Relaxed structures from a DFT study of these cases:
- an O vacancy with added 2 H near the interface of amorphous Al2O3 on amorphous InGaZn4O7
- an O vacancy near the interface of amorphous Al2O3 on amorphous InGaZn4O7

They can include metastable forms and reference structures, such as a clean host or a free molecule. Learned potentials proposed many of the starting structures, and made any amorphous part.

A periodic cell (Al52Ga11H2In11O154Zn44), relaxed in r2SCAN:
274
Lattice="11 0 0 0 11 0 0 0 25.5228" pbc="T T T"
Zn 0.457 0.979 0.05
Al 3.72 1.406 0.125
O 5.699 4.001 0.063
O 8.491 7.754 0.188
O 2.368 0.337 0.324
H 9.386 3.529 0.37
Zn 2.22 7 0.377
Zn 5.121 8.654 0.42
Al 10.857 4.163 0.482
In 7.271 5.707 0.49
Ga 6.67 0.484 0.585
O 6.949 9.697 0.639
O 3.232 8.797 0.785
Zn 10.17 7.087 0.877
Zn 8.722 2.377 1.377
O 3.07 5.611 1.351
O 6.039 7.146 1.468
O 10.509 1.48 1.844
O 4.08 1.975 1.758
O 0.937 7.48 2.044
In 7.809 8.407 2.13
O 6.969 1.373 2.166
O 7.714 4.043 2.219
O 0.097 4.352 2.237
In 5.779 3.183 2.393
Zn 4.475 6.484 2.41
Zn 1.52 5.619 2.619
O 9.083 6.669 2.576
Zn 2.402 8.853 2.635
Zn 10.778 10.872 2.831
Ga 3.106 0.911 3.002
O 9.59 9.36 2.997
O 1.738 10.612 3.128
Zn 0.39 2.64 3.237
O 4.868 4.855 3.377
Zn 10.59 7.696 3.587
O 3.832 7.876 3.638
In 9.026 4.822 3.661
O 7.01 9.501 3.683
Zn 6.403 0.547 3.838
O 4.487 10.948 3.76
O 2.236 2.348 3.853
O 5.479 2.457 4.478
O 2.028 5.427 4.503
Zn 5.287 8.95 4.451
Ga 8.722 9.98 4.635
O 10.246 3.33 4.747
In 3.47 3.778 4.735
O 10.354 0.138 4.845
Zn 5.763 5.752 4.87
O 1 8.335 4.856
O 10.002 6.26 5.136
Zn 2.679 7.25 5.114
Zn 1.12 10.312 5.227
O 7.602 5.02 5.275
O 7.716 0.396 5.36
Zn 4.396 0.6 5.634
O 6.406 7.376 5.609
In 0.429 4.793 5.784
O 8.988 8.613 5.849
Zn 9.496 1.569 5.916
Ga 8.182 6.835 5.965
O 4.696 4.651 6.135
O 2.555 0.27 6.178
In 6.513 3.247 6.203
O 5.057 9.769 6.208
In 10.832 7.932 6.624
O 1.9 3.558 6.682
O 3.339 7.699 6.857
Zn 6.677 10.777 6.91
Zn 1.581 1.627 7.027
O 5.481 1.446 7.082
O 8.259 2.455 7.141
Zn 5.435 8.148 7.26
Zn 2.977 9.613 7.341
O 0.88 9.509 7.421
O 0.648 6.152 7.469
O 10.774 1.484 7.607
O 8.77 6.861 7.785
Zn 4.732 5.104 8.012
O 6.304 4.023 8.236
Zn 2.415 6.796 8.254
O 6.784 9.569 8.412
Zn 9.747 2.859 8.541
Ga 2.023 3.825 8.541
Zn 4.274 1.17 8.57
O 5.632 6.745 8.565
Zn 0.112 10.816 8.609
Zn 7.02 2.304 8.771
O 2.621 2.116 8.926
Zn 7.34 5.614 8.877
O 3.907 10.286 8.935
Zn 10.286 5.718 8.954
O 3.164 5.109 9.158
In 8.382 8.49 9.181
O 8.841 4.457 9.348
O 0.443 3.995 9.43
O 9.568 10.13 9.668
O 5.716 1.379 9.946
O 2.393 7.708 9.891
O 8.588 2.026 10.056
Zn 5.718 10.212 10.059
O 1.197 10.96 10.246
O 10.448 7.151 10.26
Zn 5.543 7.28 10.412
O 7.547 7.062 10.451
In 2.87 9.604 10.679
Ga 8.596 0.356 10.793
In 2.157 1.694 10.989
Ga 8.442 3.668 11.09
Ga 1.087 7.262 11.071
Zn 3.473 5.118 11.216
O 6.619 3.905 11.329
O 4.785 8.842 11.264
O 7.228 10.305 11.295
Ga 5.43 2.473 11.377
Zn 0.423 4.386 11.384
Zn 10.82 9.992 11.393
O 3.734 3.198 11.594
Zn 9 6.942 11.748
O 3.485 0.307 11.817
O 9.619 4.93 11.839
O 4.939 6.138 11.954
O 1.703 5.763 12.055
O 1.201 8.814 12.055
O 9.787 0.407 12.183
O 0.728 2.644 12.169
Zn 6.482 5.304 12.744
O 9.397 8.637 12.671
O 8.443 2.624 12.854
Zn 4.723 7.837 12.984
Zn 7.742 9.582 13.005
O 5.634 1.603 13.108
Ga 10.172 1.972 13.127
Al 4.117 0.53 13.415
O 7.999 6.221 13.604
Zn 0.015 8.601 13.693
Zn 9.667 5.274 13.782
Zn 4.254 3.287 13.948
O 2.992 7.525 13.872
Al 1.98 6.067 14.016
Ga 7.087 2.425 14.075
O 6.33 8.32 14.105
Zn 1.547 2.655 14.162
O 2.656 4.409 14.236
O 0.202 6.67 14.211
O 3.184 1.657 14.291
O 6.143 4.067 14.292
O 4.216 9.978 14.332
O 0.168 1.235 14.44
O 10.497 3.699 14.372
O 7.192 10.648 14.577
Al 7.568 7.31 14.947
Al 2.846 8.914 14.934
O 1.232 9.634 14.858
Al 5.783 9.765 15.235
Al 0.339 10.991 15.586
O 7.779 1.9 15.718
Al 8.119 0.195 15.941
O 9.034 7.79 15.852
O 9.68 10.392 15.944
Al 5.842 4.761 16.009
O 4.306 5.688 15.968
O 1.789 6.012 15.992
Al 0.138 6.707 16.035
O 4.532 3.252 16.104
Al 10.694 3.747 16.09
Al 2.925 4.407 16.129
O 6.809 6.36 16.208
O 1.424 3.251 16.304
O 5.279 0.165 16.546
O 10.044 5.398 16.529
O 3.162 8.383 16.576
O 6.418 8.949 16.685
O 7.337 4.143 16.949
Al 9.691 8.953 16.984
O 0.806 0.548 17.114
Al 4.761 1.796 17.052
O 0.293 8.184 17.054
O 9.781 2.846 17.236
Al 3.448 6.498 17.342
Al 8.44 5.437 17.416
Al 7.884 2.507 17.495
Al 1.517 2.009 17.597
O 7.721 0.126 17.707
Al 6.349 7.506 17.762
Al 1.882 8.621 17.816
O 3.218 1.564 17.923
O 3.033 4.707 17.914
Al 6.068 10.301 17.973
O 6.098 2.34 18.146
O 4.967 6.574 18.377
O 7.75 6.689 18.495
O 2.382 7.165 18.602
O 9.428 9.477 18.672
O 2.244 10.02 18.774
O 0.955 2.932 19.028
O 9.123 4.67 19.026
O 5.88 8.852 19.032
Al 10.089 3.157 19.051
Al 8.918 0.192 19.236
Al 3.336 0.341 19.196
O 8.72 1.972 19.155
O 5.09 0.175 19.335
Al 2.502 4.227 19.491
Al 5.704 3.124 19.654
O 6.387 4.739 19.946
O 1.085 5.302 20.04
Al 8.098 5.737 20.025
Al 5.111 5.959 20.025
O 0.665 8.399 20.005
O 3.916 3.135 20.072
Al 9.945 8.577 20.105
O 10.715 0.316 20.242
Al 1.957 6.987 20.309
Al 1.228 10.098 20.359
O 9.19 7.114 20.515
Al 4.931 8.683 20.531
O 3.494 5.614 20.624
O 7.745 10.802 20.55
O 2.461 0.418 20.714
Al 6.096 0.367 20.909
O 3.193 8.386 20.931
O 5.924 2.122 21.094
O 5.753 7.192 21.131
O 10.278 3.182 21.155
Al 0.625 4.427 21.448
Al 10.743 1.437 21.647
O 9.65 9.344 21.673
O 5.262 9.974 21.665
Al 4.276 2.651 21.799
O 8.283 5.442 21.84
O 2.171 3.746 22.026
O 1.699 6.655 22.143
O 1.169 9.807 22.232
Al 8.397 10.468 22.229
Al 8.951 7.136 22.272
Al 2.407 0.255 22.488
O 9.254 1.135 22.537
Al 9.127 4.089 22.457
Al 3.261 5.439 22.518
O 3.995 1.138 22.677
O 4.723 4.131 22.72
Al 2.711 8.212 22.723
O 1.123 1.525 22.82
O 6.82 0.351 22.925
O 10.712 4.854 22.914
O 7.587 7.968 22.935
Al 5.842 7.347 23.006
O 4.048 7.011 23.11
O 7.695 3.342 23.3
O 10.346 7.498 23.324
Al 10.63 9.333 23.35
Al 5.075 10.588 23.409
Al 7.914 1.601 23.596
O 3.259 9.908 23.566
Al 0.699 6.326 23.716
Al 1.795 3.167 23.762
Al 6.13 4.271 23.814
O 8.916 9.953 23.908
O 6.334 5.971 24.008
O 2.277 5.08 24.07
O 5.759 8.915 24.106
O 1.73 7.934 24.306
Al 7.686 8.87 24.555
O 3.24 2.74 24.68
O 0.427 10.119 24.806
O 0.596 2.911 25.047
O 5.115 0.471 25.082
Al 2.169 9.692 25.085
H 8.666 5.156 25.163
O 8.001 1.429 25.295
O 0.186 5.806 25.414
Zn 3.711 4.436 25.486

A periodic cell (Al52Ga11H2In11O154Zn44, charge +4), relaxed in r2SCAN:
274
Lattice="11 0 0 0 11 0 0 0 25.5228" pbc="T T T"
Zn 0.37 0.904 0.111
Al 3.789 1.421 0.075
O 8.52 7.571 0.091
O 2.382 0.427 0.167
O 5.731 3.968 0.306
Al 10.802 4.27 0.263
Zn 5.161 8.549 0.323
Ga 6.755 0.407 0.569
Zn 2.166 7.172 0.601
O 7.081 9.631 0.563
Zn 3.763 4.114 0.665
In 7.345 5.619 0.716
Zn 10.169 7.02 0.838
O 3.281 8.888 0.818
O 3.005 5.642 1.413
O 5.994 7.155 1.449
Zn 8.688 2.188 1.592
O 4.037 2.15 1.695
O 10.468 1.428 1.84
O 10.971 4.299 2.02
O 0.688 7.266 1.966
In 7.825 8.337 2.083
O 6.916 1.226 2.199
O 7.81 3.805 2.259
O 8.712 6.389 2.326
Zn 4.485 6.465 2.454
In 5.843 3.069 2.567
Zn 1.404 5.499 2.62
Zn 3.173 9.399 2.765
Zn 10.82 10.776 2.813
Ga 3.05 1.121 2.998
O 9.617 9.246 2.972
O 1.764 10.737 3.034
Zn 0.323 2.671 3.176
O 4.931 4.826 3.392
O 4.39 10.933 3.498
Zn 10.749 7.748 3.626
In 8.999 4.796 3.692
O 3.958 7.881 3.686
O 7.058 9.392 3.666
Zn 6.358 0.289 3.797
O 2.185 2.548 3.759
O 2.006 5.497 4.467
O 5.313 2.369 4.551
Zn 5.491 8.721 4.601
Ga 8.762 9.953 4.621
O 10.285 3.379 4.716
O 10.354 0.138 4.779
In 3.424 3.858 4.814
Zn 5.808 5.724 4.923
O 1.053 8.405 4.898
O 9.997 6.313 4.963
Zn 2.692 7.317 5.098
Zn 1.137 10.381 5.245
O 7.704 0.362 5.281
O 7.628 4.984 5.316
Zn 4.479 0.671 5.553
O 6.461 7.338 5.696
In 0.421 4.873 5.781
Zn 9.52 1.569 5.885
O 9.035 8.629 5.866
Ga 8.253 6.844 5.997
O 2.628 0.387 6.051
O 5.086 9.829 6.122
O 4.731 4.654 6.165
In 6.508 3.221 6.25
O 1.934 3.646 6.641
In 10.877 8.038 6.683
O 3.398 7.747 6.843
Zn 6.73 10.791 6.901
Zn 1.66 1.692 7.001
O 5.556 1.431 7.11
O 8.281 2.42 7.114
Zn 3.058 9.691 7.233
Zn 5.468 8.206 7.343
O 0.963 9.652 7.327
O 0.642 6.226 7.445
O 10.831 1.561 7.523
O 8.836 6.875 7.798
Zn 4.761 5.097 8.053
Zn 2.462 6.857 8.241
O 6.315 3.993 8.265
O 6.812 9.52 8.352
Zn 9.775 2.895 8.495
Ga 2.049 3.885 8.518
Zn 0.153 10.909 8.53
Zn 4.316 1.198 8.569
O 5.658 6.735 8.576
Zn 7.058 2.281 8.785
O 2.666 2.172 8.87
Zn 7.348 5.599 8.906
O 3.955 10.296 8.862
Zn 10.267 5.763 8.988
O 3.166 5.182 9.151
O 8.852 4.443 9.332
In 8.399 8.49 9.259
O 0.46 4.055 9.382
O 9.659 10.143 9.578
O 2.215 7.807 9.842
O 5.769 1.319 9.96
O 8.659 2.003 10.036
Zn 5.737 10.186 10.009
O 1.276 0.026 10.153
Zn 5.561 7.25 10.428
O 10.313 7.193 10.355
O 7.54 7.032 10.475
In 2.908 9.618 10.594
Ga 8.637 0.313 10.688
In 2.22 1.741 10.961
Ga 8.471 3.637 11.082
Ga 1 7.29 11.085
O 7.362 10.107 11.119
Zn 3.468 5.132 11.21
O 4.781 8.835 11.208
O 6.646 3.864 11.289
Zn 10.973 10.161 11.288
Ga 5.454 2.447 11.365
Zn 0.445 4.35 11.355
O 3.759 3.204 11.536
O 3.49 0.29 11.764
O 9.653 4.879 11.815
Zn 8.903 6.901 11.846
O 1.685 5.783 12.013
O 4.935 6.129 11.959
O 0.669 2.567 12.098
O 1.022 8.822 12.096
O 9.692 0.228 12.213
Zn 6.448 5.224 12.716
O 8.456 2.551 12.846
Zn 4.752 7.851 12.968
Zn 7.72 9.778 12.965
O 5.632 1.565 13.081
Ga 10.153 1.857 13.076
Al 4.084 0.539 13.375
O 9.009 8.365 13.366
O 7.991 6.05 13.573
Zn 9.722 5.208 13.741
Zn 10.903 8.592 13.714
O 2.997 7.554 13.81
Zn 4.254 3.277 13.924
Al 2.009 6.087 13.952
O 6.326 8.427 14.031
Ga 7.101 2.341 14.085
Zn 1.487 2.687 14.128
O 3.122 1.688 14.185
O 2.671 4.438 14.194
O 0.242 6.65 14.244
O 6.163 3.998 14.263
O 4.2 10.023 14.321
O 0.128 1.192 14.421
O 10.569 3.687 14.389
Al 7.76 7.487 14.628
O 7.194 10.774 14.577
O 1.208 9.602 14.84
Al 2.843 8.935 14.879
Al 5.786 9.817 15.195
Al 0.315 10.947 15.562
O 7.84 1.945 15.774
Al 5.92 4.839 15.901
O 4.368 5.699 15.921
Al 8.137 0.218 15.989
O 4.532 3.247 16.044
O 1.902 6.037 16.024
O 6.843 6.497 15.976
O 9.661 10.312 15.957
Al 10.752 3.809 16.1
Al 2.999 4.408 16.081
Al 0.266 6.702 16.061
O 8.998 7.625 16.065
O 1.476 3.268 16.275
O 5.32 0.213 16.528
O 3.202 8.414 16.524
O 10.141 5.439 16.586
O 6.414 9.016 16.659
O 7.462 4.348 16.88
Al 8.374 5.93 16.852
Al 4.816 1.832 17.013
O 0.816 0.532 17.075
O 0.345 8.194 17.062
Al 9.723 8.916 17.051
O 9.819 2.978 17.281
Al 3.47 6.528 17.257
Al 1.587 1.976 17.495
Al 7.954 2.71 17.452
O 7.763 0.075 17.742
Al 6.366 7.58 17.693
Al 1.945 8.653 17.758
O 3.272 1.577 17.91
O 3.138 4.706 17.892
Al 6.101 10.33 17.945
O 6.152 2.453 18.094
O 4.993 6.654 18.303
O 7.8 6.686 18.388
O 2.44 7.2 18.576
O 9.502 9.447 18.738
O 2.254 10.011 18.788
O 1.053 2.927 18.93
Al 10.223 3.099 19.028
O 5.931 8.889 19.043
Al 8.959 0.182 19.207
Al 3.369 0.332 19.162
O 8.827 1.966 19.153
O 5.138 0.248 19.29
Al 2.445 4.133 19.35
Al 5.638 3.175 19.587
O 9.262 4.499 19.701
O 6.337 4.773 19.822
Al 7.991 5.789 19.934
Al 5.12 6.027 19.933
O 1.235 5.279 20.083
O 0.706 8.344 20.132
O 10.835 0.379 20.235
O 3.848 3.139 20.181
Al 9.965 8.527 20.188
Al 2.058 7.017 20.276
Al 1.242 10.107 20.369
O 7.773 10.854 20.529
O 3.574 5.66 20.64
O 9.122 7.091 20.598
Al 5.023 8.694 20.556
O 2.579 0.382 20.72
Al 6.133 0.395 20.82
O 3.287 8.335 21.008
O 5.985 2.181 21.059
O 5.807 7.178 21.14
O 10.74 3.177 21.294
Al 9.348 4.28 21.466
O 9.725 9.508 21.628
O 5.287 10.049 21.632
Al 10.848 1.431 21.673
Al 0.822 4.725 21.652
Al 4.388 2.618 21.833
O 8.006 5.301 21.817
Al 8.425 10.539 22.178
O 1.792 6.567 22.256
O 1.221 9.853 22.256
H 6.877 2.992 22.378
Al 3.456 5.43 22.411
Al 9.023 6.824 22.36
Al 2.53 0.18 22.465
O 9.295 1.224 22.525
O 10.416 5.351 22.523
O 2.119 4.114 22.674
O 4.033 1.189 22.782
O 1.264 1.451 22.821
O 4.715 4.124 22.773
Al 2.896 8.181 22.791
O 6.875 0.345 22.942
Al 5.994 7.207 23.043
O 7.705 7.791 22.976
O 4.153 6.879 23.212
O 7.169 3.094 23.319
O 10.318 7.712 23.34
Al 10.624 9.482 23.289
Al 5.194 10.56 23.407
O 3.373 9.871 23.561
Al 7.993 1.532 23.683
Al 0.658 6.702 23.669
Al 1.76 2.817 23.846
O 8.903 10.016 23.876
O 5.841 8.857 24.039
Al 5.941 4.237 24.064
O 6.461 5.873 24.201
O 1.854 7.964 24.334
H 8.963 4.57 24.393
Al 7.789 8.79 24.499
O 3.211 2.888 24.813
O 0.438 10.112 24.816
O 0.402 2.861 24.954
O 5.185 0.458 25.098
O 0.496 5.764 25.147
Al 2.206 9.739 25.068
O 8.104 1.462 25.383
O 9.049 4.486 25.352

A periodic cell (Al52Ga11H2In11O154Zn44, charge +4), relaxed in r2SCAN:
274
Lattice="11 0 0 0 11 0 0 0 25.5228" pbc="T T T"
O 2.357 0.537 0.038
Zn 0.36 1.02 -0.001
O 8.452 7.551 0.136
Al 3.808 1.477 0.172
Zn 4.035 4.409 0.26
Ga 6.822 0.598 0.53
In 7.23 5.798 0.575
O 7.13 9.796 0.631
Zn 5.258 8.878 0.654
O 3.345 8.984 0.719
Zn 10.312 7.012 0.955
O 3.49 5.954 1.174
Zn 8.816 2.398 1.434
O 1.274 4.218 1.646
O 6.143 7.314 1.593
O 10.568 1.621 1.735
O 4.243 1.968 1.796
O 7.918 4.173 1.953
O 7.14 1.428 2.14
O 0.926 7.529 2.078
In 7.949 8.487 2.154
In 5.941 3.196 2.478
Zn 1.842 5.853 2.45
Zn 2.385 8.882 2.53
Zn 4.628 6.626 2.598
O 9.136 6.716 2.553
Zn 10.864 0.039 2.88
Zn 0.679 2.898 2.919
O 9.686 9.449 2.99
O 1.818 10.704 2.963
Ga 3.215 0.948 3.086
O 4.968 4.873 3.355
Zn 10.673 7.774 3.631
O 3.846 8.032 3.636
In 8.965 4.971 3.704
O 7.086 9.58 3.673
O 4.609 0.02 3.818
Zn 6.532 0.619 3.891
O 2.353 2.387 3.881
O 10.5 3.694 4.268
O 5.839 2.48 4.441
O 2.127 5.575 4.411
Zn 5.364 9.027 4.472
Ga 8.786 10.003 4.646
In 3.439 3.892 4.749
O 10.402 0.201 4.845
O 1.036 8.412 4.902
Zn 5.796 5.764 4.958
Zn 2.728 7.384 5.134
O 9.99 6.389 5.154
O 7.632 5.051 5.31
Zn 1.116 10.343 5.328
O 7.785 0.363 5.465
O 6.442 7.423 5.594
Zn 4.443 0.588 5.695
In 0.493 4.947 5.679
O 9.019 8.695 5.911
Ga 8.21 6.931 6.031
Zn 9.468 1.356 6.134
O 4.735 4.616 6.134
O 2.585 0.321 6.157
In 6.594 3.243 6.249
O 5.071 9.763 6.245
O 1.878 3.647 6.629
In 10.848 7.981 6.684
O 3.368 7.717 6.898
Zn 1.625 1.698 6.994
Zn 6.697 10.743 6.971
O 5.524 1.452 7.081
O 8.34 2.495 7.19
Zn 5.466 8.141 7.299
Zn 3.029 9.645 7.333
O 0.927 9.572 7.399
O 0.64 6.185 7.483
O 10.831 1.509 7.627
O 8.784 6.899 7.836
Zn 4.728 5.069 8.036
O 6.307 4.005 8.246
Zn 2.41 6.843 8.286
O 6.8 9.499 8.424
Ga 1.994 3.886 8.504
Zn 4.297 1.227 8.574
Zn 9.806 2.906 8.584
O 5.632 6.71 8.568
Zn 0.148 10.84 8.601
Zn 7.063 2.329 8.831
O 2.638 2.187 8.895
Zn 7.327 5.611 8.923
O 3.919 10.332 8.926
Zn 10.236 5.758 8.983
O 3.143 5.152 9.152
In 8.393 8.484 9.318
O 0.425 4.03 9.416
O 8.816 4.458 9.391
O 9.632 10.14 9.664
O 2.204 7.79 9.899
O 5.75 1.336 9.953
Zn 5.702 10.177 10.021
O 8.644 2.004 10.084
O 1.248 0.012 10.222
Zn 5.517 7.249 10.42
O 10.274 7.167 10.378
O 7.492 7.031 10.515
In 2.878 9.615 10.643
Ga 8.6 0.318 10.753
In 2.184 1.744 10.983
Ga 8.429 3.633 11.122
Ga 0.956 7.282 11.112
Zn 3.421 5.11 11.198
O 4.745 8.819 11.238
O 7.295 10.144 11.173
O 6.599 3.836 11.303
Ga 5.423 2.406 11.395
Zn 0.405 4.329 11.387
Zn 10.944 10.188 11.385
O 3.734 3.187 11.606
O 3.448 0.293 11.813
O 9.621 4.854 11.871
O 4.881 6.107 11.945
Zn 8.86 6.854 11.874
O 1.641 5.759 12.025
O 0.964 8.798 12.142
O 0.64 2.56 12.159
O 9.644 0.238 12.281
Zn 6.38 5.203 12.716
O 8.391 2.536 12.878
Zn 4.665 7.805 12.97
Zn 7.631 9.724 12.989
O 5.593 1.519 13.11
Ga 10.102 1.874 13.152
Al 4.041 0.495 13.428
O 8.93 8.319 13.386
O 7.92 5.994 13.601
Zn 10.823 8.54 13.733
Zn 9.643 5.138 13.797
O 2.926 7.493 13.836
Zn 4.184 3.253 13.881
Al 1.929 6.032 13.958
O 6.244 8.361 14.041
Ga 7.04 2.33 14.109
Zn 1.453 2.604 14.179
O 2.586 4.375 14.202
O 0.153 6.587 14.245
O 3.113 1.644 14.279
O 6.084 3.969 14.264
O 0.122 1.119 14.427
O 4.111 9.956 14.354
O 10.42 3.581 14.47
Al 7.67 7.427 14.642
O 7.093 10.696 14.617
Al 2.766 8.853 14.929
O 1.132 9.52 14.888
Al 5.694 9.729 15.209
Al 0.25 10.882 15.583
O 7.791 1.892 15.8
Al 5.822 4.782 15.91
O 4.285 5.667 15.936
O 9.582 10.263 15.949
Al 8.054 0.158 15.993
O 1.806 5.959 16.013
O 6.748 6.436 16.003
O 4.483 3.233 16.059
Al 2.913 4.367 16.069
Al 0.187 6.635 16.061
O 8.886 7.575 16.073
Al 10.649 3.75 16.178
O 1.379 3.209 16.302
O 5.208 0.162 16.556
O 10.041 5.399 16.594
O 3.105 8.298 16.571
O 6.241 8.916 16.684
O 7.366 4.289 16.895
Al 8.274 5.874 16.869
Al 4.734 1.798 16.999
Al 9.642 8.853 17.023
O 0.703 0.474 17.109
O 0.252 8.111 17.076
Al 3.407 6.457 17.297
O 9.719 3.005 17.427
Al 1.489 1.907 17.512
Al 7.877 2.666 17.478
Al 6.259 7.488 17.734
O 7.632 10.961 17.725
Al 1.847 8.522 17.821
O 3.195 1.542 17.902
O 3.044 4.651 17.87
Al 5.978 10.249 17.939
O 6.068 2.416 18.115
O 4.912 6.552 18.394
O 7.705 6.598 18.422
O 2.344 7.055 18.617
O 9.385 9.383 18.693
O 2.265 9.943 18.726
O 0.968 2.836 18.958
Al 3.328 0.284 19.123
O 5.829 8.838 19.066
Al 8.781 0.049 19.175
O 8.684 1.815 19.154
Al 10.068 2.982 19.21
O 5.085 0.201 19.337
Al 2.313 4.058 19.28
Al 5.536 3.216 19.55
O 9.014 4.33 19.97
O 6.258 4.756 19.999
Al 7.986 5.796 20.008
O 0.69 8.296 20.011
O 3.793 3.171 20.064
O 1.126 5.136 20.143
Al 5.015 6.01 20.076
Al 9.984 8.554 20.12
O 10.806 0.102 20.208
Al 1.977 6.878 20.337
Al 1.302 9.977 20.312
O 9.166 7.1 20.489
Al 4.901 8.71 20.56
O 7.683 10.686 20.576
O 2.554 0.307 20.689
O 3.475 5.694 20.814
Al 6.068 0.305 20.861
O 3.186 8.382 20.93
O 5.854 2.149 21.071
O 10.519 2.859 21.099
O 5.695 7.232 21.205
Al 0.676 4.178 21.499
Al 10.726 1.17 21.602
H 6.535 2.546 21.667
O 9.67 9.304 21.704
O 5.175 10.039 21.72
Al 3.916 2.937 21.825
Al 8.906 4.094 21.785
O 8.046 5.617 21.946
O 1.677 6.683 22.222
Al 8.903 7.2 22.25
O 1.261 9.652 22.226
O 2.213 3.704 22.274
Al 8.317 10.307 22.26
Al 2.452 0.142 22.423
O 9.213 0.982 22.449
Al 3.195 5.531 22.653
Al 2.616 8.331 22.664
O 1.057 1.219 22.778
O 3.563 1.536 22.831
O 4.708 4.25 22.766
O 10.457 4.666 22.752
O 7.563 8.18 22.847
O 7.58 3.251 22.888
O 6.792 0.351 22.953
Al 5.878 7.396 23.039
O 4.03 7.094 23.302
O 10.306 7.538 23.327
Al 10.616 9.358 23.372
Al 7.983 1.595 23.513
H 10.63 4.064 23.53
O 3.345 9.971 23.543
Al 5.19 10.457 23.531
Al 2.02 2.476 23.68
Al 6.226 4.354 23.696
Al 0.736 6.61 23.835
O 8.93 9.956 23.974
O 6.466 6.048 24.073
O 5.805 8.881 24.235
O 2.193 5.355 24.29
O 1.758 8.075 24.333
O 0.552 2.972 24.62
Al 7.735 8.842 24.606
O 0.415 10.166 24.801
O 3.2 2.95 24.958
O 5.194 0.518 25.086
Al 2.173 9.796 25.073
O 8.101 1.659 25.224
O 10.931 5.76 25.216
Zn 3.232 7.123 25.234
O 5.958 4.011 25.491
Al 1.073 4.437 25.474
